Relaxed structures: Zn0.4375Cd0.5625Se/Hg0.5Cd0.3125Mg0.1875Se on Zn0.375Cd0.625Se(001)

Each layer is strained to the substrate's lattice, and an alloy is one quasirandom cell.

Bulk Hg0.5Cd0.3125Mg0.1875Se, strained in its (001) plane (5 Cd, 8 Hg, 3 Mg and 16 Se atoms), relaxed in r2SCAN+rVV10:
32
Lattice="8.4004 0 0 0 8.4004 0 0 0 12.6869" pbc="T T T"
Cd 0.005 4.213 0.823
Cd 4.187 4.23 0.815
Hg 0.016 8.364 0.824
Cd 4.199 8.383 0.802
Se 2.098 4.266 2.426
Se 6.295 4.289 2.398
Se 2.13 8.341 2.442
Se 6.286 8.326 2.414
Cd 2.102 2.107 3.928
Hg 6.29 2.111 3.925
Mg 2.107 6.299 3.985
Mg 6.3 6.301 3.991
Se 0.005 6.304 5.438
Se 0.011 2.105 5.532
Se 4.201 6.27 5.452
Se 4.18 2.111 5.55
Hg 0.018 4.23 7.119
Cd 4.191 4.221 7.12
Hg 0.009 8.38 7.113
Hg 4.186 8.365 7.102
Se 6.294 4.202 8.702
Se 6.296 8.388 8.712
Se 2.118 4.275 8.75
Se 2.099 8.34 8.758
Hg 2.104 2.108 10.288
Hg 6.303 2.096 10.319
Mg 2.095 6.304 10.308
Hg 6.29 6.292 10.347
Se 0.008 2.1 11.937
Se 4.198 2.109 11.944
Se 0.064 6.274 11.86
Se 4.119 6.304 11.87

A superlattice of the two layers (23 Cd, 10 Hg, 5 Mg, 48 Se and 10 Zn atoms), relaxed in r2SCAN:
96
Lattice="8.4004 0 0 0 8.4004 0 0 0 36.6051" pbc="T T T"
Zn 0.014 4.194 0.636
Zn 0.021 8.397 0.605
Cd 4.171 8.387 0.606
Cd 4.167 4.209 0.677
Se 6.408 8.386 1.995
Se 1.984 0.087 2.088
Se 1.961 4.103 2.148
Se 6.419 4.212 2.058
Zn 2.026 2.068 3.554
Cd 6.348 2.072 3.598
Cd 2.037 6.319 3.604
Cd 6.37 6.326 3.623
Se 4.063 2.091 4.942
Se 0.123 1.979 5.108
Se 4.199 6.296 5.108
Se 0.009 6.42 5.278
Cd 4.154 0.049 6.63
Zn 0.051 0.053 6.645
Cd 0.038 4.147 6.607
Cd 4.139 4.139 6.621
Se 6.42 0.126 8.024
Se 6.305 4.086 8.13
Se 1.983 0.003 8.16
Se 2.074 4.199 8.263
Zn 2.044 2.074 9.525
Zn 6.378 2.076 9.513
Zn 2.035 6.326 9.534
Cd 6.385 6.336 9.524
Se 4.21 2.06 10.712
Se 4.092 6.324 10.846
Se 0.012 2.091 10.95
Se 0.131 6.307 11.09
Cd 4.155 4.143 12.313
Zn 0.052 0.049 12.373
Cd 4.158 0.045 12.388
Zn 0.05 4.149 12.355
Se 6.419 0.016 13.74
Se 6.404 4.183 13.704
Se 1.99 0.132 13.888
Se 2.002 4.06 13.854
Cd 6.335 2.11 15.337
Cd 2.062 6.287 15.284
Cd 6.347 6.289 15.28
Zn 2.062 2.104 15.355
Se 0.107 2.118 16.843
Se 4.093 2.111 16.758
Se 4.207 6.304 16.811
Se 0 6.275 16.905
Cd 4.18 0.02 18.38
Cd 4.176 4.194 18.393
Hg 0.02 0.015 18.474
Cd 0.02 4.178 18.487
Se 6.272 4.264 20.004
Se 6.259 8.356 20.015
Se 2.126 4.263 20.054
Se 2.146 8.353 20.062
Cd 2.111 2.11 21.561
Hg 6.278 2.114 21.568
Mg 2.111 6.305 21.586
Mg 6.29 6.306 21.562
Se 4.206 6.273 23.043
Se 8.396 6.307 23.016
Se 0.012 2.108 23.152
Se 4.175 2.115 23.189
Hg 0.014 4.248 24.722
Cd 4.187 4.241 24.733
Hg 0.006 8.369 24.716
Hg 4.183 8.351 24.711
Se 6.29 4.207 26.309
Se 6.293 8.387 26.317
Se 2.115 4.282 26.361
Se 2.098 8.336 26.366
Hg 2.115 2.108 27.895
Hg 6.289 2.097 27.924
Mg 2.108 6.307 27.914
Hg 6.276 6.295 27.956
Se 0.068 6.278 29.435
Se 0.004 2.098 29.525
Se 4.115 6.306 29.494
Se 4.199 2.106 29.574
Cd 0.001 4.22 31.078
Cd 4.191 4.233 31.133
Hg 0.015 8.358 31.089
Cd 4.202 8.379 31.13
Se 2.068 4.272 32.704
Se 6.324 4.308 32.689
Se 2.1 8.331 32.734
Se 6.316 8.3 32.716
Cd 2.033 2.112 34.199
Hg 6.37 2.113 34.182
Mg 2.049 6.288 34.267
Mg 6.367 6.291 34.313
Se 4.189 6.276 35.643
Se 4.187 2.12 35.697
Se 0.013 2.106 35.903
Se 0.031 6.288 35.867
